Relaxed structures: R-3m CuGaO2(01-12) on F-43m InAs(100)

2 cells of CuGaO2(01-12) on 2 of InAs(100), with [01-1-1] along [001]; the film is strained by +2.8% and +1.9% in the plane and −1.9% along its normal. The learned potential PET-MAD placed the film on the substrate, for up to three pairs of terminations. DFT then relaxed up to 6 Å on each side of the interface, with the rest of the substrate held and the rest of the film rigid, and the same atoms of each slab alone.

The interface (16 As, 18 Cu, 18 Ga, 16 In and 36 O atoms), relaxed in r2SCAN+rVV10:
104
Lattice="4.3047 4.3047 0 -4.3047 4.3047 0 0 0 57.6" pbc="T T F"
In -4.298 4.301 6.814
As -1.806 4.308 6.939
As 1.816 4.307 6.939
In -2.152 2.154 8.539
In 2.153 2.156 8.54
As 0 2.145 10.075
As 0 6.464 10.076
In 0 0 11.585
In 0 4.305 11.585
As -2.152 4.305 13.107
As 2.152 4.305 13.107
In -2.152 2.152 14.628
In 2.152 2.152 14.628
As 0 2.152 16.15
As 0 6.457 16.15
In 0 0 17.672
In 0 4.305 17.672
As -2.152 4.305 19.194
As 2.152 4.305 19.194
In -2.152 2.152 20.716
In 2.152 2.152 20.716
As 0 2.152 22.238
As 0 6.457 22.238
In 0 0 23.76
In 0 4.305 23.76
As -2.133 4.337 25.264
As 2.136 4.29 25.275
In -2.094 6.457 26.843
In 2.098 6.478 26.753
As -0.045 1.807 28.336
As 0.045 6.836 28.416
In 0.075 4.326 28.667
O -2.259 5.999 30.738
O -0.128 3.967 30.817
Ga 0.16 1.975 31.071
Cu -0.958 7.259 31.162
Ga -2.005 4.222 31.306
Cu 1.131 5.245 31.336
O -1.848 2.229 31.571
O -4.005 4.292 31.598
O 0.362 2.23 33.052
O -1.786 4.402 33.185
Ga -1.557 2.445 33.544
Cu 1.643 3.506 33.525
Ga -3.763 4.599 33.542
Cu -0.508 5.686 33.612
O 2.908 4.795 34.009
O 0.779 6.953 34.02
O -1.289 2.728 35.46
O -3.459 4.893 35.458
Cu -0.019 4.013 35.937
Ga 3.211 5.088 35.936
Cu -2.172 6.165 35.937
Ga 1.059 7.24 35.936
O 1.266 5.289 36.443
O -0.886 7.441 36.443
O -0.756 1.133 37.841
O -2.909 3.285 37.841
Cu 0.529 2.409 38.348
Cu -1.623 4.561 38.348
Ga 1.607 5.636 38.347
Ga -0.546 7.788 38.347
O 1.814 3.685 38.853
O -0.338 5.837 38.853
O 1.944 5.985 40.251
O -0.208 8.138 40.251
Cu -1.075 2.957 40.758
Ga 2.155 4.032 40.757
Cu -3.228 5.109 40.758
Ga 0.002 6.184 40.757
O 0.21 4.233 41.264
O -1.942 6.386 41.264
O 2.492 4.381 42.662
O 0.34 6.534 42.662
Cu -0.527 1.353 43.169
Cu -2.679 3.505 43.169
Ga 0.551 4.58 43.168
Ga -1.602 6.732 43.168
O 0.758 2.629 43.674
O -1.394 4.781 43.674
O 0.888 4.929 45.072
O -1.264 7.082 45.072
Ga 1.099 2.976 45.578
Ga -1.054 5.128 45.578
Cu 2.173 6.205 45.579
Cu 0.021 8.358 45.579
O -0.846 3.177 46.084
O -2.998 5.33 46.084
O 1.402 3.276 47.501
O -0.75 5.429 47.501
Cu 2.682 4.552 47.927
Cu 0.53 6.704 47.927
Ga -0.534 3.492 48.002
Ga -2.687 5.644 48.002
O -0.347 1.525 48.386
O -2.499 3.678 48.386
O -0.298 3.727 49.969
O -2.451 5.879 49.969
Ga -0.215 1.655 50.293
Ga -2.368 3.808 50.293
Cu 1.019 5.041 50.309
Cu -1.134 7.193 50.309
O 2.292 6.315 50.825
O 0.14 8.467 50.825

The strained slab of R-3m CuGaO2(01-12) alone (18 Cu, 18 Ga and 36 O atoms), relaxed in r2SCAN+rVV10:
72
Lattice="4.3047 4.3047 0 -4.3047 4.3047 0 0 0 33.6" pbc="T T F"
O -0.116 3.918 6.752
O -2.268 6.07 6.752
Ga 0.236 2.118 7.273
Ga -1.916 4.27 7.273
Cu 1.157 5.19 7.256
Cu -0.995 7.343 7.256
O -1.833 2.2 7.589
O -3.985 4.351 7.59
O 0.368 2.248 9.178
O -1.785 4.4 9.177
Ga -1.596 2.436 9.564
Cu 1.644 3.524 9.635
Ga -3.749 4.588 9.565
Cu -0.509 5.676 9.635
O 2.923 4.803 10.047
O 0.77 6.955 10.047
O -1.294 2.74 11.486
O -3.446 4.893 11.487
Cu -0.012 4.022 11.971
Ga 3.218 5.097 11.97
Cu -2.165 6.174 11.971
Ga 1.066 7.249 11.97
O 1.273 5.298 12.477
O -0.879 7.451 12.477
O -0.749 1.142 13.875
O -2.902 3.294 13.875
Cu 0.536 2.418 14.382
Cu -1.616 4.57 14.382
Ga 1.614 5.645 14.381
Ga -0.539 7.797 14.381
O 1.821 3.694 14.887
O -0.331 5.846 14.887
O 1.951 5.994 16.285
O -0.201 8.147 16.285
Cu -1.068 2.966 16.792
Ga 2.162 4.041 16.791
Cu -3.22 5.118 16.792
Ga 0.01 6.193 16.791
O 0.217 4.242 17.297
O -1.935 6.395 17.297
O 2.499 4.39 18.696
O 0.347 6.543 18.696
Cu -0.52 1.362 19.203
Cu -2.672 3.514 19.203
Ga 0.558 4.589 19.202
Ga -1.595 6.741 19.202
O 0.765 2.638 19.708
O -1.387 4.79 19.708
O 0.895 4.939 21.106
O -1.257 7.091 21.106
Ga 1.106 2.985 21.612
Ga -1.046 5.137 21.612
Cu 2.18 6.215 21.613
Cu 0.028 8.367 21.613
O -0.839 3.186 22.118
O -2.991 5.339 22.118
O 1.409 3.285 23.535
O -0.743 5.438 23.535
Ga -0.527 3.501 24.036
Cu 2.689 4.561 23.961
Ga -2.679 5.654 24.036
Cu 0.537 6.713 23.961
O -0.34 1.534 24.42
O -2.492 3.687 24.42
O -0.291 3.736 26.003
O -2.443 5.888 26.003
Ga -0.208 1.664 26.327
Ga -2.361 3.817 26.327
Cu 1.026 5.05 26.343
Cu -1.127 7.202 26.343
O -2.006 2.019 26.859
O -4.158 4.172 26.859

The interface (16 As, 18 Cu, 18 Ga, 16 In and 36 O atoms), relaxed in r2SCAN+rVV10:
104
Lattice="4.3047 4.3047 0 -4.3047 4.3047 0 0 0 60.48" pbc="T T F"
As 2.148 4.309 7.536
In 2.151 2.656 9.452
In 2.152 5.948 9.467
As 0.004 2.158 10.906
As -0.005 6.462 10.905
In -4.281 4.311 12.454
In -0.024 4.31 12.454
As -2.152 4.305 13.966
As 2.152 4.305 13.966
In -2.152 2.152 15.488
In 2.152 2.152 15.488
As 0 2.152 17.01
As 0 6.457 17.01
In 0 0 18.532
In 0 4.305 18.532
As -2.152 4.305 20.054
As 2.152 4.305 20.054
In -2.152 2.152 21.576
In 2.152 2.152 21.576
As 0 2.152 23.098
As 0 6.457 23.098
In 0 0 24.619
In 0 4.305 24.619
As -2.152 4.305 26.141
As 2.152 4.305 26.141
In 2.104 2.169 27.626
In 2.085 6.421 27.704
As -0.017 2.296 29.139
As -0.101 6.653 29.295
In -3.635 4.557 30.604
In 1.158 3.992 30.818
As -1.086 5.393 31.225
O -0.057 0.121 32.681
O 1.976 6.597 32.79
Ga 2.314 4.74 33.219
Ga 0.099 6.773 33.242
Cu -1.064 3.552 33.346
Cu 1.185 1.403 33.376
O 2.451 2.746 33.778
O 0.282 4.806 33.807
O 2.593 4.989 35.157
O 0.407 7.127 35.172
Cu -0.443 1.955 35.647
Ga 2.781 3.042 35.664
Cu -2.618 4.099 35.653
Ga 0.622 5.175 35.662
O 0.825 3.223 36.156
O -1.346 5.374 36.151
O 3.07 3.327 37.574
O 0.918 5.477 37.567
Cu 0.038 0.293 38.056
Cu -2.114 2.446 38.056
Ga 1.116 3.521 38.055
Ga -1.037 5.673 38.055
O 1.323 1.57 38.561
O -0.829 3.722 38.561
O 1.453 3.87 39.96
O -0.699 6.023 39.96
Ga 1.664 1.917 40.465
Ga -0.488 4.069 40.465
Cu 2.738 5.146 40.466
Cu 0.586 7.299 40.466
O -0.281 2.118 40.972
O -2.433 4.27 40.972
O 2.001 2.266 42.37
O -0.151 4.418 42.37
Ga 0.06 2.465 42.876
Cu 3.287 3.542 42.877
Ga -2.093 4.617 42.876
Cu 1.134 5.694 42.877
O 0.267 0.514 43.382
O -1.885 2.666 43.382
O 0.397 2.814 44.78
O -1.755 4.967 44.78
Ga 0.608 0.861 45.286
Ga -1.544 3.013 45.286
Cu 1.682 4.09 45.287
Cu -0.47 6.243 45.287
O 2.968 5.367 45.792
O 0.815 7.519 45.792
O 0.945 1.21 47.191
O -1.207 3.362 47.191
Ga -0.996 1.409 47.697
Cu 2.231 2.486 47.698
Ga -3.149 3.561 47.697
Cu 0.078 4.638 47.698
O 3.516 3.763 48.203
O 1.363 5.915 48.203
O -0.693 1.709 49.619
O -2.845 3.862 49.619
Cu 0.587 2.985 50.046
Cu -1.566 5.137 50.046
Ga 3.828 4.077 50.12
Ga 1.675 6.23 50.12
O 1.863 4.263 50.504
O -0.289 6.415 50.504
O 4.064 4.312 52.088
O 1.911 6.465 52.088
Cu 1.076 1.321 52.427
Cu -1.076 3.474 52.427
Ga 1.994 4.393 52.412
Ga -0.158 6.545 52.412
O 2.349 2.596 52.943
O 0.197 4.748 52.943
